Relaxed surfaces of MoTa3S8 (P63/mmc)

Miller indices refer to the conventional cell with roughly a = 6.5 Å, c = 12.2 Å. A slab's termination, or an adsorbate's site, needn't be the most stable one. Unless it was free, the lattice is the bulk crystal's, which may come from another functional.

A (0001) slab with H added as an adsorbate (1 H, 2 Mo, 16 S and 6 Ta atoms), relaxed in r2SCAN with the first 12 atoms held:
25
Lattice="6.5907 0 0 -3.2953 5.7077 0 0 0 24.1245" pbc="T T F"
S 0 1.891 6.105
S 3.295 1.903 6.065
S -1.658 4.762 6.105
S 1.658 4.762 6.105
Mo 0 0 7.648
Ta 3.295 0.025 7.645
Ta 1.669 2.841 7.645
Ta 4.921 2.841 7.645
S 0 1.892 9.183
S 3.295 1.903 9.22
S -1.657 4.762 9.183
S 1.657 4.762 9.183
S 1.62 1.735 12.473
S 4.971 1.735 12.473
S 3.295 4.638 12.476
S 0 4.606 12.606
Mo 0 0.802 14.042
Ta 3.295 0.91 14.038
Ta -1.741 3.597 14.038
Ta 1.741 3.597 14.038
S 0 4.605 15.49
S 1.619 1.734 15.62
S 4.972 1.734 15.62
S 3.295 4.64 15.618
H 0 4.605 16.84

A (0001) slab (2 Mo, 16 S and 6 Ta atoms, net moment 1 μB), relaxed in r2SCAN with the first 12 atoms held:
24
Lattice="6.5907 0 0 -3.2953 5.7077 0 0 0 24.1245" pbc="T T F"
S 0 1.891 6.105
S 3.295 1.903 6.065
S -1.658 4.762 6.105
S 1.658 4.762 6.105
Mo 0 0 7.648
Ta 3.295 0.025 7.645
Ta 1.669 2.841 7.645
Ta 4.921 2.841 7.645
S 0 1.892 9.183
S 3.295 1.903 9.22
S -1.657 4.762 9.183
S 1.657 4.762 9.183
S 1.645 0.967 12.427
S 4.946 0.967 12.427
S 0 3.829 12.391
S 3.295 3.843 12.451
Mo 0 0.047 13.968
Ta 3.295 0 13.97
Ta -1.606 2.874 13.971
Ta 1.606 2.874 13.971
S 1.644 0.967 15.518
S 4.947 0.967 15.518
S 3.295 3.845 15.494
S 0 3.829 15.556
